Relaxed structures from a DFT study of these cases:
- an inhibitor layer of aniline (bound by aniline → C6H6N* + H*, opening a bond of the surface) on Si(100)-(2×1), with one NH2 and one H on each dimer, and every NH2 on the same side of the row
- a full inhibitor layer of aniline (bound by aniline → C6H6N* + H*, opening a bond of the surface) on Si(100)-(2×1), with one NH2 and one H on each dimer, and every NH2 on the same side of the row

They can include metastable forms and reference structures, such as a clean host or a free molecule. Learned potentials proposed many of the starting structures, and made any amorphous part.

A slab (H28N4Si56), relaxed in r2SCAN+rVV10 with the first 32 atoms held:
88
Lattice="10.8715 0 0 0 10.8715 0 0 0 30" pbc="T T F"
H 0.806 0.806 6.005
H 6.239 0.804 6
H 1.912 1.912 6.005
H 7.35 1.914 6
H 3.524 3.524 6.005
H 8.957 3.522 6
H 4.63 4.63 6.005
H 10.068 4.632 6
H 0.804 6.239 6
H 6.242 6.242 6.005
H 7.348 7.348 6.005
H 1.914 7.35 6
H 3.522 8.957 6
H 8.959 8.959 6.005
H 4.632 10.068 6
H 10.066 10.066 6.005
Si 0 0 6.928
Si 5.436 0 6.928
Si 2.718 2.718 6.928
Si 8.154 2.718 6.928
Si 0 5.436 6.928
Si 5.436 5.436 6.928
Si 2.718 8.154 6.928
Si 8.154 8.154 6.928
Si 4.077 1.359 8.287
Si 9.513 1.359 8.287
Si 1.359 4.077 8.287
Si 6.795 4.077 8.287
Si 4.077 6.795 8.287
Si 9.513 6.795 8.287
Si 1.359 9.513 8.287
Si 6.795 9.513 8.287
Si 8.13 0.023 9.644
Si 5.455 2.696 9.644
Si 10.849 2.741 9.644
Si 8.178 5.414 9.642
Si 2.695 5.458 9.645
Si 0.023 8.128 9.642
Si 5.413 8.177 9.643
Si 2.74 10.852 9.643
Si 1.361 1.364 10.922
Si 4.073 4.075 10.924
Si 6.797 6.795 10.917
Si 9.513 9.51 10.915
Si 6.792 1.361 11.081
Si 9.515 4.079 11.081
Si 1.356 6.791 11.083
Si 4.076 9.515 11.079
Si 5.443 5.431 12.233
Si 8.161 8.148 12.237
Si 0.008 10.863 12.229
Si 2.713 2.723 12.252
Si 8.156 2.718 12.476
Si 0.008 5.423 12.489
Si 2.724 8.148 12.473
Si 5.436 10.87 12.481
Si 9.589 1.278 13.706
Si 4.006 1.432 13.731
Si 6.727 4.148 13.728
Si 4.168 6.729 13.714
Si 9.446 6.862 13.725
Si 6.878 9.442 13.72
Si 1.288 9.572 13.72
Si 1.436 4.004 13.761
Si 2.209 0.498 14.933
Si 4.933 3.225 14.945
Si 7.643 5.948 14.939
Si 10.355 8.668 14.928
Si 0.487 2.188 14.967
Si 3.25 4.956 14.966
Si 5.948 7.672 14.965
Si 8.642 10.394 14.959
H 2.579 0.127 16.339
H 5.3 2.858 16.348
H 8.021 5.569 16.339
H 10.739 8.292 16.328
N 8.136 0.077 16.519
N 10.835 2.427 16.621
N 3.005 5.488 16.614
N 5.626 8.19 16.599
H 2.39 6.282 16.741
H 5.144 9.076 16.691
H 10.143 3.149 16.783
H 8.804 0.644 17.028
H 7.687 10.28 17.131
H 5.171 7.506 17.192
H 0.68 2.488 17.331
H 2.777 4.783 17.302

A slab (C12H42N6Si56), relaxed in r2SCAN+rVV10 with the first 32 atoms held:
116
Lattice="10.8715 0 0 0 10.8715 0 0 0 30" pbc="T T F"
H 0.806 0.806 6.005
H 6.239 0.804 6
H 1.912 1.912 6.005
H 7.35 1.914 6
H 3.524 3.524 6.005
H 8.957 3.522 6
H 4.63 4.63 6.005
H 10.068 4.632 6
H 0.804 6.239 6
H 6.242 6.242 6.005
H 7.348 7.348 6.005
H 1.914 7.35 6
H 3.522 8.957 6
H 8.959 8.959 6.005
H 4.632 10.068 6
H 10.066 10.066 6.005
Si 0 0 6.928
Si 5.436 0 6.928
Si 2.718 2.718 6.928
Si 8.154 2.718 6.928
Si 0 5.436 6.928
Si 5.436 5.436 6.928
Si 2.718 8.154 6.928
Si 8.154 8.154 6.928
Si 4.077 1.359 8.287
Si 9.513 1.359 8.287
Si 1.359 4.077 8.287
Si 6.795 4.077 8.287
Si 4.077 6.795 8.287
Si 9.513 6.795 8.287
Si 1.359 9.513 8.287
Si 6.795 9.513 8.287
Si 8.142 0 9.646
Si 5.458 2.714 9.636
Si 10.852 2.723 9.646
Si 2.709 5.454 9.641
Si 0.003 8.141 9.647
Si 5.438 8.169 9.643
Si 2.716 10.859 9.634
Si 8.172 5.422 9.654
Si 4.107 4.103 10.946
Si 1.331 1.333 10.961
Si 6.803 1.362 11.029
Si 1.351 6.795 11.039
Si 6.835 6.829 10.972
Si 4.073 9.519 11.015
Si 9.487 9.485 10.98
Si 9.504 4.057 11.06
Si 2.715 2.731 12.217
Si 5.473 5.487 12.286
Si 10.831 10.831 12.317
Si 5.397 0.043 12.379
Si 0 5.424 12.417
Si 2.729 8.16 12.394
Si 8.138 8.178 12.398
Si 8.164 2.668 12.455
Si 4.006 1.442 13.687
Si 1.411 3.998 13.684
Si 6.738 4.105 13.702
Si 4.084 6.74 13.708
Si 1.353 9.559 13.711
Si 6.738 9.559 13.712
Si 9.571 1.265 13.808
Si 9.5 6.813 13.776
Si 2.234 0.518 14.91
Si 4.896 3.242 14.905
Si 3.18 4.92 14.935
Si 0.528 2.222 14.973
Si 8.379 5.143 15.02
Si 0.267 7.95 15.025
Si 5.463 8.081 15.037
H 9.455 4.114 15.14
H 1.325 6.902 15.19
Si 8.075 10.868 15.159
H 6.508 7.209 15.654
H 7.447 2.215 15.879
H 8.172 8.685 16.034
N 7.385 1.237 16.112
H 3.755 9.265 16.222
H 2.615 0.167 16.315
H 5.193 2.945 16.344
N 8.504 9.61 16.276
H 10.798 8.359 16.409
N 4.584 8.711 16.39
N 0.267 2.589 16.645
N 2.788 5.136 16.629
N 7.844 5.357 16.67
H 6.696 1.064 16.828
H 6.85 5.416 16.835
H 10.232 2.939 16.925
H 10.502 5.572 16.883
H 2.265 5.974 16.857
H 0.98 3.18 17.063
H 5.115 9.125 17.144
H 10.116 0.614 17.33
H 3.572 5.069 17.265
C 8.991 9.664 17.588
C 8.597 5.236 17.835
C 9.991 5.363 17.818
C 9.819 10.702 18.015
H 8.027 7.829 18.152
C 8.661 8.644 18.485
H 0.93 5.326 18.949
C 10.723 5.229 18.989
H 6.883 4.888 19.086
C 7.963 4.991 19.06
C 10.29 10.722 19.32
H 0.06 0.668 19.63
C 9.151 8.662 19.782
C 8.703 4.866 20.225
C 10.09 4.979 20.2
C 9.963 9.706 20.212
H 8.897 7.851 20.454
H 10.666 4.877 21.111
H 8.191 4.672 21.16
H 10.343 9.722 21.226
